Relaxed surfaces of CaMnO3 (Pnma)

Miller indices refer to the conventional cell with roughly a = 5.3 Å, b = 7.4 Å, c = 5.2 Å. A slab's termination, or an adsorbate's site, needn't be the most stable one. Unless it was free, the lattice is the bulk crystal's, which may come from another functional.

A (010) slab (8 Ca, 8 Mn and 24 O atoms), relaxed in r2SCAN with the first 14 atoms held:
40
Lattice="5.2401 0 0 0 5.2681 0 0 0 28.2654" pbc="T T F"
Mn 0 0 11.481
Mn 2.62 2.634 11.481
O 1.111 1.513 11.741
O 1.509 4.147 11.741
Ca 2.585 0.195 13.336
O 2.975 2.577 13.336
Ca 0.036 2.829 13.336
O 4.885 5.211 13.336
O 1.111 1.513 14.93
O 1.509 4.147 14.93
Mn 0 0 15.191
Mn 2.62 2.634 15.191
O 3.731 1.122 15.451
O 4.129 3.756 15.451
O 1.177 1.454 7.554
O 1.443 4.088 7.554
Mn 2.555 2.563 7.867
Mn 0.065 5.197 7.867
O 3.807 1.217 7.982
O 4.053 3.851 7.982
Ca 5.177 2.475 9.485
Ca 2.683 5.109 9.485
O 0.383 0.067 9.629
O 2.237 2.701 9.629
O 3.723 1.115 11.198
O 4.137 3.749 11.198
O 0.33 0.051 17.043
Ca 5.214 2.441 17.018
O 2.29 2.685 17.043
Ca 2.646 5.075 17.018
O 3.721 1.099 18.714
O 4.139 3.734 18.714
Mn 2.613 2.632 18.949
Mn 0.007 5.266 18.949
O 1.109 1.507 19.151
O 1.511 4.141 19.151
Ca 2.683 0.164 20.592
Ca 5.177 2.798 20.592
O 2.852 2.578 20.802
O 5.008 5.212 20.802
